Relaxed structures from a DFT study of interstitial C near the interface of SiO2 on 4H-SiC(1-100)

They can include metastable forms and reference structures, such as a clean host or a free molecule. Learned potentials proposed many of the starting structures, and made any amorphous part.

A periodic cell (C81H4O69Si112), relaxed in HSE06:
266
Lattice="12.3112 0 0 0 10.0772 0 -0.1149 0.7693 25.09" pbc="T T T"
Si 7.631 5.162 0.194
Si 4.536 5.273 0.183
C 7.774 7.066 0.213
C 4.618 7.186 0.169
H 3.05 10.018 0.186
Si 1.488 5.289 0.329
C 1.502 7.178 0.253
Si 10.756 5.137 0.366
C 10.752 7.029 0.378
Si 6.107 2.684 1.15
Si 3.038 2.777 1.127
C 9.159 4.532 1.138
C 6.083 4.569 1.06
Si 3.069 7.753 1.143
Si 6.177 7.762 1.068
Si -0.006 2.641 1.17
Si 9.194 2.687 1.241
C -0.002 4.528 1.186
C 3.044 4.67 1.193
Si 9.224 7.747 1.214
Si 12.29 7.752 1.194
C 3.056 9.621 1.21
C 6.179 9.646 1.175
C 9.202 9.643 1.198
C 12.245 9.63 1.209
Si 4.604 0.194 2.032
C 1.542 2.077 2.033
C 4.56 2.092 2.009
Si 1.512 0.184 2.05
Si 7.675 0.18 2.104
Si 10.734 0.176 2.108
C 7.641 2.076 2.078
C 10.755 2.071 2.08
Si 6.12 5.206 2.881
Si 9.189 5.2 2.924
C 3.065 7.127 2.927
C 6.16 7.105 2.862
Si 3.056 5.24 2.956
Si 12.292 5.19 2.956
C 9.218 7.096 2.96
C 12.296 7.09 2.95
Si 1.527 2.695 3.814
Si 4.58 2.698 3.8
Si 7.658 2.693 3.835
Si 10.754 2.691 3.838
C 1.522 4.584 3.845
C 4.596 4.588 3.81
C 7.652 4.581 3.807
C 10.737 4.578 3.821
Si 1.524 7.734 3.828
Si 4.615 7.74 3.788
Si 7.673 7.722 3.82
Si 10.758 7.719 3.844
C 1.512 9.622 3.825
C 4.606 9.628 3.81
C 7.677 9.611 3.856
C 10.747 9.608 3.861
Si -0.018 0.17 4.722
Si 3.059 0.171 4.7
Si 6.132 0.174 4.715
Si 9.213 0.167 4.737
C -0.011 2.067 4.704
C 3.054 2.067 4.698
C 6.116 2.067 4.695
C 9.21 2.064 4.709
Si 1.515 5.212 5.617
Si 4.599 5.213 5.585
Si 7.666 5.21 5.59
Si 10.744 5.209 5.599
C 1.521 7.105 5.608
C 4.608 7.109 5.573
C 7.675 7.102 5.595
C 10.755 7.099 5.613
Si -0.016 2.689 6.473
Si 3.052 2.69 6.467
Si 6.126 2.687 6.465
Si 9.216 2.687 6.476
C 3.061 4.581 6.492
C 6.127 4.575 6.469
C 9.211 4.577 6.481
C 12.277 4.579 6.497
Si -0.021 7.724 6.5
Si 3.068 7.726 6.477
Si 6.14 7.73 6.477
Si 9.215 7.725 6.492
C -0.017 9.612 6.494
C 3.057 9.614 6.476
C 6.137 9.617 6.484
C 9.221 9.613 6.502
C 4.58 2.063 7.337
C 7.672 2.062 7.331
C 1.516 2.061 7.361
C 10.768 2.065 7.354
Si 1.52 10.244 7.369
Si 4.594 10.245 7.356
Si 7.68 10.247 7.371
Si 10.761 10.243 7.385
Si 6.134 5.205 8.239
C 6.148 7.099 8.244
Si 3.065 5.207 8.274
Si 9.21 5.207 8.263
Si 12.265 5.206 8.28
C -0.028 7.097 8.283
C 3.07 7.101 8.261
C 9.217 7.099 8.266
Si 1.51 2.679 9.128
Si 4.593 2.69 9.096
Si 7.682 2.681 9.099
Si 10.753 2.69 9.124
C 1.498 4.566 9.14
C 7.666 4.574 9.105
Si 1.524 7.722 9.137
Si 4.626 7.718 9.139
Si 7.681 7.729 9.15
C 4.601 9.605 9.121
C 7.689 9.612 9.138
C 4.611 4.577 9.162
C 10.73 4.581 9.208
Si 10.737 7.716 9.18
C 1.517 9.611 9.152
C 10.767 9.603 9.161
C 9.239 2.049 9.941
C 6.117 2.06 9.914
C 3.044 2.041 9.997
C -0.015 2.062 10.047
Si 3.072 10.218 10.01
Si 6.144 10.259 9.991
Si 9.227 10.251 10.036
Si -0.02 10.231 10.057
Si 1.494 5.208 10.896
Si 7.65 5.207 10.866
C 1.528 7.099 10.912
C 4.662 7.092 10.923
C 7.682 7.108 10.924
Si 4.671 5.195 10.966
Si 10.691 5.21 11.031
C 10.718 7.1 10.992
Si 6.2 2.631 11.68
Si 9.17 2.608 11.73
Si 3.118 2.713 11.714
C 3.042 4.57 11.733
C 6.14 9.649 11.74
Si 12.201 2.729 11.789
C 9.101 4.494 11.815
Si -0.023 7.703 11.793
Si 3.114 7.673 11.76
Si 6.177 7.796 11.813
C 3.093 9.565 11.799
C 9.251 9.629 11.815
C 6.21 4.532 11.855
C -0.037 4.6 11.904
Si 9.173 7.775 11.865
C -0.015 9.579 11.869
C 7.678 2.007 12.447
C 1.536 2.006 12.643
C 10.737 2.037 12.646
C 4.597 2.079 12.573
Si 7.679 10.34 12.621
Si 1.567 10.1 12.664
Si 4.64 10.268 12.656
Si 10.747 10.246 12.766
O 8.67 4.701 13.201
O 3.219 6.917 13.223
O 0.001 7.034 13.297
Si 3.032 5.312 13.418
O 6.348 7.517 13.435
O 8.946 7.47 13.483
Si 7.072 4.411 13.597
Si 0.115 5.439 13.604
H 10.636 2.463 13.652
C 1.356 2.28 13.936
O 1.605 5.079 14.147
O 7.645 9.678 14.128
H 4.645 9.823 14.064
Si 4.788 2.96 14.16
O 4.163 4.499 14.223
O 1.702 9.722 14.222
Si 7.643 8.061 14.309
O 6.365 3.141 14.408
O 10.833 9.832 14.353
O 11.422 5.047 14.8
O 6.846 5.424 14.864
O 1.095 2.445 15.027
O 4.018 2.212 15.362
O 2.768 7.777 15.744
Si 1.727 9.015 15.683
O 7.65 7.861 15.923
Si 11.166 9.448 15.895
O 0.206 8.542 15.966
Si 6.119 5.286 16.315
Si 11.264 4.699 16.376
O 5.086 6.536 16.406
O 10.948 3.12 16.507
O 9.941 8.73 16.621
O 2.231 10.14 16.742
O 11.522 0.662 16.779
Si 4.078 2.958 16.815
O 5.354 3.927 16.794
Si 3.992 7.62 16.812
O 2.831 3.947 17.049
O 10.013 5.478 17.005
O 4.598 9.135 17.034
O 0.343 4.976 17.196
Si 8.486 8.39 17.234
O 7.311 5.278 17.372
Si 11.645 2.06 17.509
Si 3.562 10.241 17.68
O 4.106 1.684 17.824
O 0.865 2.484 17.807
Si 1.455 3.99 17.87
Si 8.74 5.562 18.008
O 7.766 9.671 17.976
O 3.283 7.204 18.21
O 8.655 7.173 18.328
O 10.963 2.12 18.959
O 8.9 4.401 19.149
O 3.215 9.695 19.166
O 1.809 4.4 19.386
Si 3.338 8.115 19.548
Si 8.006 10.241 19.51
O 9.571 9.819 19.654
O 7.88 1.825 19.782
O 4.8 7.856 20.169
Si 8.544 3.29 20.312
O 2.068 7.715 20.434
O 11.689 8.215 20.37
O 7.001 9.361 20.486
Si 11.248 2.199 20.552
Si 10.656 9.416 20.775
Si 1.197 4.384 20.88
O 0.169 3.141 20.989
O 11.506 0.69 21.087
O 9.88 2.844 21.117
O 0.412 5.797 21.06
Si 0.619 7.404 21.068
Si 6.104 8.113 21.081
O 6.921 6.716 21.243
O 7.752 4.222 21.417
O 2.419 4.158 21.953
O 9.672 8.994 21.975
Si 7.781 5.678 22.161
O 9.226 6.443 22.352
O 0.64 7.921 22.583
O 5.499 8.364 22.55
Si 9.374 7.897 23.086
O 2.946 8.978 23.142
Si 2.741 4.512 23.501
Si 4.482 8.937 23.638
O 7.307 5.485 23.714
Si 1.418 8.8 23.667
O 0.778 10.309 23.71
O 4.091 5.42 23.763
O 4.97 10.5 23.766
O 7.655 0.894 23.883
O 10.5 0.863 23.919
O 1.458 5.422 23.921
O 8.007 8.24 23.935
H 10.691 5.494 24.044
O 10.651 8.107 24.064
Si 11.988 1.033 24.586
Si 6.182 1.114 24.576
Si 9.076 1.199 24.624
O 2.862 3.264 24.57
O -0.088 2.65 24.782
O 5.971 2.721 24.762
O 9.087 2.818 24.832

A periodic cell (C81H4O69Si112, charge -1, net moment 1 μB), relaxed in HSE06:
266
Lattice="12.3112 0 0 0 10.0772 0 -0.1149 0.7693 25.09" pbc="T T T"
Si 7.628 5.161 0.191
Si 4.532 5.271 0.181
C 7.771 7.065 0.211
C 4.615 7.185 0.165
H 3.046 10.016 0.183
Si 1.484 5.286 0.328
C 1.498 7.176 0.251
Si 10.753 5.136 0.365
C 10.748 7.028 0.377
Si 6.104 2.682 1.148
Si 3.034 2.776 1.123
C 9.155 4.531 1.136
C 6.08 4.568 1.056
Si 3.065 7.751 1.143
Si 6.174 7.761 1.068
Si 12.302 2.639 1.169
Si 9.191 2.686 1.239
C -0.005 4.526 1.183
C 3.041 4.669 1.19
Si 9.221 7.746 1.214
Si 12.287 7.75 1.195
C 3.052 9.619 1.207
C 6.176 9.645 1.173
C 9.199 9.642 1.196
C 12.242 9.628 1.207
Si 4.6 0.192 2.032
C 1.538 2.076 2.029
C 4.556 2.091 2.004
Si 1.508 0.183 2.051
Si 7.671 0.178 2.104
Si 10.73 0.175 2.108
C 7.638 2.075 2.074
C 10.751 2.069 2.076
Si 6.117 5.205 2.881
Si 9.185 5.198 2.925
C 3.062 7.125 2.924
C 6.156 7.104 2.859
C 12.292 7.088 2.948
Si 3.052 5.238 2.956
Si 12.289 5.188 2.957
C 9.214 7.094 2.957
Si 1.523 2.693 3.814
Si 4.576 2.696 3.8
Si 7.655 2.692 3.835
Si 10.75 2.689 3.838
C 1.518 4.583 3.842
C 4.592 4.587 3.806
C 7.648 4.58 3.804
C 10.733 4.576 3.818
Si 1.52 7.733 3.83
Si 4.611 7.739 3.79
Si 7.67 7.721 3.821
Si 10.755 7.717 3.845
C 1.508 9.62 3.822
C 4.602 9.627 3.807
C 7.673 9.609 3.852
C 10.743 9.606 3.858
Si -0.021 0.169 4.725
Si 3.054 0.17 4.702
Si 6.128 0.173 4.715
Si 9.209 0.166 4.738
C -0.015 2.066 4.7
C 3.05 2.066 4.693
C 6.113 2.066 4.689
C 9.206 2.063 4.705
Si 1.51 5.21 5.62
Si 4.594 5.211 5.588
Si 7.662 5.208 5.593
Si 10.741 5.207 5.602
C 1.517 7.104 5.605
C 4.603 7.107 5.57
C 7.671 7.101 5.591
C 10.751 7.098 5.61
Si -0.021 2.687 6.475
Si 3.048 2.688 6.469
Si 6.122 2.686 6.465
Si 9.213 2.685 6.479
C 3.056 4.58 6.489
C 6.123 4.574 6.465
C 9.207 4.576 6.479
C 12.273 4.577 6.495
Si -0.025 7.723 6.504
Si 3.063 7.725 6.481
Si 6.136 7.728 6.478
Si 9.211 7.724 6.494
C -0.021 9.611 6.491
C 3.052 9.613 6.472
C 6.133 9.616 6.479
C 9.216 9.611 6.498
C 4.579 2.062 7.327
C 7.668 2.061 7.327
C 1.511 2.06 7.354
C 10.763 2.064 7.35
Si 1.515 10.243 7.374
Si 4.59 10.245 7.357
Si 7.675 10.246 7.372
Si 10.757 10.243 7.388
Si 6.127 5.203 8.242
C 6.143 7.097 8.239
Si 3.057 5.205 8.28
Si 9.207 5.205 8.268
Si 12.262 5.203 8.287
C -0.033 7.095 8.28
C 3.064 7.099 8.259
C 9.212 7.097 8.261
Si 1.505 2.674 9.133
Si 4.585 2.687 9.095
Si 7.678 2.679 9.103
Si 10.756 2.686 9.132
C 1.494 4.565 9.141
C 7.661 4.573 9.101
Si 1.518 7.721 9.146
Si 4.62 7.718 9.141
Si 7.675 7.728 9.149
C 1.511 9.608 9.148
C 4.596 9.603 9.114
C 7.684 9.611 9.133
C 4.605 4.576 9.158
C 10.726 4.579 9.207
Si 10.733 7.715 9.183
C 10.762 9.601 9.156
C 9.235 2.049 9.937
C 6.113 2.06 9.909
C 3.05 2.041 9.975
C -0.021 2.064 10.042
Si 3.067 10.221 10.013
Si 6.138 10.259 9.99
Si 9.223 10.251 10.037
Si -0.025 10.235 10.063
Si 1.488 5.203 10.91
Si 7.643 5.205 10.866
C 1.521 7.098 10.915
C 4.654 7.091 10.917
C 7.675 7.107 10.919
Si 4.653 5.192 10.972
Si 10.695 5.203 11.041
C 10.711 7.096 10.985
Si 6.183 2.629 11.684
Si 9.173 2.605 11.735
Si 3.064 2.686 11.722
C 3.036 4.565 11.737
C 6.132 9.648 11.735
Si 12.252 2.694 11.829
C 6.201 4.533 11.848
C 9.093 4.493 11.812
Si -0.031 7.713 11.794
Si 3.107 7.681 11.766
Si 6.166 7.797 11.806
C 3.08 9.566 11.791
C 9.244 9.627 11.81
C -0.041 4.593 11.911
Si 9.17 7.775 11.858
C -0.021 9.578 11.864
C 7.67 2.007 12.437
C 1.537 2.01 12.615
C 10.73 2.034 12.638
C 4.586 2.08 12.563
Si 4.622 10.271 12.646
Si 7.672 10.34 12.613
Si 1.555 10.18 12.659
Si 10.749 10.251 12.76
O 8.655 4.7 13.198
O 3.239 6.911 13.217
O -0.038 7.04 13.293
Si 3.02 5.304 13.426
O 6.342 7.516 13.428
O 8.938 7.466 13.476
Si 7.055 4.411 13.59
Si 0.104 5.445 13.604
H 10.655 2.447 13.652
C 1.591 2.469 14.004
O 7.638 9.678 14.122
H 4.641 9.816 14.05
Si 4.759 2.952 14.154
O 4.154 4.499 14.244
O 1.594 5.16 14.174
O 1.713 9.704 14.196
Si 7.637 8.061 14.298
O 10.813 9.817 14.346
O 6.344 3.149 14.396
O 11.401 5.059 14.799
O 0.832 2.359 14.903
O 6.838 5.428 14.859
O 4.089 2.177 15.398
O 2.773 7.793 15.745
Si 1.733 9.038 15.659
O 7.645 7.864 15.916
Si 11.163 9.45 15.883
O 0.215 8.566 15.97
Si 6.118 5.286 16.312
Si 11.264 4.701 16.368
O 5.092 6.542 16.419
O 10.905 3.137 16.536
O 9.947 8.708 16.612
O 2.241 10.151 16.735
O 11.468 0.656 16.797
Si 4.098 2.95 16.824
O 5.363 3.937 16.828
Si 3.991 7.626 16.809
O 2.842 3.932 17.044
O 10.033 5.505 17.019
O 4.603 9.137 17.054
O 0.348 4.969 17.183
Si 8.489 8.389 17.22
O 7.327 5.279 17.355
Si 11.635 2.063 17.49
Si 3.561 10.249 17.679
O 0.857 2.472 17.793
Si 1.456 3.972 17.842
O 4.11 1.687 17.856
Si 8.748 5.572 17.999
O 7.775 9.677 17.967
O 3.282 7.202 18.209
O 8.643 7.181 18.33
O 10.971 2.123 18.958
O 8.9 4.411 19.149
O 3.203 9.696 19.167
O 1.801 4.384 19.369
Si 3.336 8.119 19.539
Si 8.009 10.243 19.498
O 9.572 9.822 19.656
O 7.883 1.828 19.777
O 4.796 7.861 20.169
Si 8.549 3.295 20.303
O 2.072 7.714 20.438
O 11.691 8.218 20.371
Si 11.251 2.202 20.545
O 7.003 9.365 20.479
Si 10.658 9.419 20.773
Si 1.198 4.38 20.862
O 0.17 3.14 20.998
O 0.415 5.795 21.049
O 11.505 0.693 21.091
O 9.882 2.847 21.114
Si 0.621 7.403 21.062
Si 6.103 8.118 21.073
O 6.919 6.72 21.242
O 7.753 4.223 21.413
O 2.419 4.164 21.945
O 9.674 8.993 21.974
Si 7.78 5.678 22.155
O 9.225 6.444 22.349
O 5.5 8.37 22.547
O 0.641 7.915 22.581
Si 9.374 7.897 23.083
O 2.944 8.978 23.142
Si 2.736 4.513 23.494
Si 4.48 8.937 23.635
O 7.306 5.486 23.71
Si 1.415 8.796 23.665
O 0.773 10.304 23.707
O 4.086 5.421 23.759
O 4.966 10.501 23.764
O 7.651 0.893 23.881
O 10.496 0.861 23.918
O 1.454 5.422 23.918
O 8.007 8.24 23.932
H 10.688 5.494 24.043
O 10.651 8.104 24.063
Si 11.985 1.03 24.585
Si 6.179 1.113 24.576
Si 9.073 1.197 24.624
O 2.859 3.265 24.564
O -0.091 2.647 24.779
O 5.969 2.72 24.759
O 9.084 2.817 24.829

A periodic cell (C81H4O69Si112, charge -2), relaxed in HSE06:
266
Lattice="12.3112 0 0 0 10.0772 0 -0.1149 0.7693 25.09" pbc="T T T"
Si 7.63 5.164 0.195
Si 4.535 5.273 0.181
C 7.774 7.068 0.21
C 1.501 7.181 0.248
C 4.618 7.187 0.163
H 3.049 10.019 0.179
Si 1.487 5.291 0.33
Si 10.757 5.139 0.365
C 10.752 7.03 0.373
Si 6.106 2.684 1.144
Si 3.037 2.777 1.125
C 9.159 4.533 1.131
C 6.082 4.57 1.053
Si 3.069 7.755 1.143
Si 6.177 7.763 1.068
Si -0.006 2.642 1.166
Si 9.195 2.688 1.234
C -0.002 4.529 1.181
C 3.044 4.672 1.187
Si 9.225 7.748 1.212
Si 12.29 7.753 1.195
C 3.055 9.622 1.202
C 6.179 9.647 1.168
C 9.203 9.644 1.19
C 12.245 9.631 1.202
Si 4.603 0.195 2.031
C 1.541 2.078 2.024
C 4.56 2.093 1.998
Si 1.512 0.185 2.051
Si 7.675 0.181 2.101
Si 10.735 0.178 2.107
C 7.641 2.077 2.063
C 10.755 2.072 2.069
Si 6.119 5.207 2.881
Si 9.189 5.201 2.924
C 3.065 7.127 2.92
C 6.16 7.106 2.854
C 12.296 7.091 2.944
Si 3.056 5.241 2.956
Si 12.293 5.191 2.958
C 9.219 7.097 2.952
Si 1.526 2.695 3.813
Si 4.58 2.698 3.797
Si 7.659 2.694 3.827
Si 10.754 2.691 3.835
C 1.522 4.585 3.837
C 4.595 4.589 3.801
C 7.652 4.582 3.796
C 10.737 4.579 3.813
Si 1.524 7.735 3.831
Si 4.614 7.741 3.791
Si 7.674 7.723 3.82
Si 10.759 7.72 3.846
C 1.512 9.622 3.817
C 4.606 9.629 3.801
C 7.678 9.611 3.845
C 10.748 9.609 3.852
Si -0.017 0.171 4.726
Si 3.058 0.172 4.703
Si 6.133 0.175 4.712
Si 9.213 0.168 4.736
C -0.012 2.068 4.691
C 3.054 2.067 4.685
C 6.119 2.068 4.676
C 9.208 2.065 4.69
Si 1.515 5.211 5.621
Si 4.597 5.213 5.588
Si 7.667 5.21 5.59
Si 10.746 5.209 5.602
C 1.521 7.105 5.6
C 4.607 7.109 5.564
C 7.676 7.102 5.584
C 10.757 7.099 5.605
Si -0.016 2.687 6.474
Si 3.051 2.688 6.467
Si 6.127 2.687 6.455
Si 9.216 2.686 6.469
C 3.06 4.581 6.483
C 6.129 4.576 6.456
C 9.211 4.578 6.47
C 12.278 4.579 6.488
Si -0.02 7.725 6.508
Si 3.067 7.727 6.484
Si 6.141 7.73 6.476
Si 9.217 7.726 6.494
C -0.016 9.612 6.487
C 3.055 9.614 6.467
C 6.137 9.617 6.47
C 9.222 9.612 6.489
C 1.516 2.062 7.343
C 4.59 2.063 7.307
C 7.672 2.061 7.311
C 10.76 2.065 7.329
Si 1.52 10.247 7.381
Si 4.594 10.247 7.357
Si 7.68 10.247 7.367
Si 10.762 10.245 7.389
Si 6.131 5.205 8.239
C 6.149 7.098 8.23
Si 3.06 5.204 8.283
Si 9.214 5.207 8.266
Si 12.269 5.203 8.289
C -0.026 7.096 8.276
C 3.069 7.099 8.253
C 9.219 7.098 8.255
Si 1.508 2.667 9.14
Si 4.588 2.687 9.082
Si 7.682 2.679 9.091
Si 10.761 2.685 9.119
C 1.498 4.564 9.135
C 4.613 4.577 9.145
C 7.666 4.573 9.09
Si 4.625 7.719 9.139
Si 7.681 7.727 9.144
C 1.517 9.611 9.149
C 4.6 9.603 9.107
C 7.689 9.609 9.123
C 10.729 4.58 9.197
Si 1.525 7.726 9.152
Si 10.742 7.717 9.185
C 10.77 9.602 9.151
C 3.074 2.05 9.947
C 9.233 2.047 9.914
C 6.121 2.057 9.887
C -0.04 2.07 10.008
Si 3.07 10.234 10.026
Si 9.231 10.25 10.028
Si 6.141 10.258 9.98
Si -0.017 10.25 10.079
Si 1.492 5.199 10.913
Si 7.65 5.201 10.862
C 1.531 7.096 10.91
C 4.664 7.085 10.908
C 7.682 7.104 10.911
Si 4.652 5.185 10.966
Si 10.712 5.197 11.041
C 10.721 7.093 10.982
Si 6.18 2.622 11.662
Si 9.187 2.601 11.713
Si 3.012 2.657 11.741
C 3.043 4.559 11.722
C 6.144 9.649 11.725
Si 0.007 2.668 11.845
C 6.206 4.523 11.835
C 9.104 4.489 11.797
Si -0.016 7.715 11.802
Si 3.116 7.686 11.765
Si 6.171 7.797 11.794
Si 9.181 7.776 11.847
C 3.094 9.554 11.791
C 9.246 9.628 11.803
C -0.035 4.588 11.907
C -0.014 9.571 11.87
C 7.676 2.023 12.43
C 1.541 1.969 12.493
C 4.593 2.073 12.534
C 10.733 2.029 12.601
Si 4.622 10.27 12.633
Si 7.678 10.35 12.603
Si 1.572 10.263 12.653
Si 10.764 10.254 12.746
O 8.667 4.69 13.187
O 3.263 6.903 13.211
O -0.014 7.016 13.286
Si 3.027 5.297 13.405
O 6.349 7.516 13.42
O 8.945 7.47 13.468
H 10.638 2.449 13.607
Si 7.07 4.357 13.569
Si 0.119 5.412 13.61
H 4.665 9.818 14.039
Si 4.754 2.928 14.124
O 7.645 9.685 14.115
O 4.148 4.474 14.23
O 1.62 5.161 14.186
O 1.716 9.675 14.181
Si 7.643 8.068 14.28
O 6.335 3.12 14.404
O 10.81 9.847 14.354
C 0.648 2.761 14.488
O 11.402 5.17 14.849
O 6.843 5.393 14.834
O 1.173 2.205 15.33
O 4.05 2.174 15.366
Si 1.731 9.024 15.633
O 2.757 7.763 15.745
O 7.646 7.864 15.902
Si 11.161 9.468 15.885
O 0.206 8.58 15.984
Si 6.115 5.252 16.278
Si 11.281 4.741 16.39
O 5.089 6.509 16.398
O 10.938 3.166 16.541
O 9.942 8.727 16.626
O 2.246 10.106 16.747
O 11.457 0.677 16.814
Si 4.091 2.921 16.799
O 5.353 3.914 16.818
Si 3.986 7.592 16.787
O 4.614 9.097 17.038
O 2.832 3.886 17.081
O 10.048 5.513 17.078
O 0.367 4.975 17.217
Si 8.477 8.394 17.206
O 7.327 5.256 17.328
Si 11.612 2.079 17.523
Si 3.577 10.215 17.659
O 4.135 1.651 17.825
O 0.812 2.489 17.936
Si 1.459 3.971 17.89
Si 8.726 5.574 18.002
O 7.761 9.681 17.963
O 3.294 7.173 18.203
O 8.605 7.185 18.323
O 10.883 2.133 18.965
O 8.863 4.42 19.167
O 3.235 9.675 19.16
O 1.827 4.419 19.402
Si 3.343 8.096 19.524
Si 7.996 10.24 19.492
O 9.557 9.814 19.656
O 7.868 1.824 19.787
O 4.794 7.829 20.175
Si 8.528 3.294 20.312
O 2.07 7.706 20.423
O 11.691 8.227 20.369
Si 11.219 2.214 20.542
O 6.99 9.36 20.475
Si 10.651 9.423 20.767
Si 1.187 4.389 20.875
O 0.145 3.155 20.978
O 11.489 0.704 21.081
O 9.858 2.856 21.136
O 0.402 5.803 21.068
Si 0.622 7.41 21.058
Si 6.098 8.11 21.07
O 6.923 6.719 21.245
O 7.731 4.215 21.43
O 2.401 4.152 21.959
O 9.674 8.989 21.971
Si 7.776 5.676 22.16
O 9.225 6.438 22.35
O 5.5 8.367 22.544
O 0.647 7.929 22.574
Si 9.375 7.893 23.082
O 2.948 8.985 23.14
Si 2.732 4.515 23.501
Si 4.484 8.938 23.635
O 7.304 5.49 23.714
Si 1.42 8.803 23.665
O 0.778 10.311 23.703
O 4.085 5.422 23.757
O 4.973 10.502 23.757
O 7.656 0.895 23.877
O 10.501 0.862 23.913
O 1.454 5.429 23.919
O 8.009 8.238 23.929
H 10.694 5.499 24.041
O 10.653 8.104 24.058
Si 11.988 1.035 24.584
Si 6.184 1.115 24.573
Si 9.078 1.2 24.622
O 2.859 3.265 24.565
O -0.088 2.651 24.773
O 5.971 2.722 24.752
O 9.089 2.82 24.821
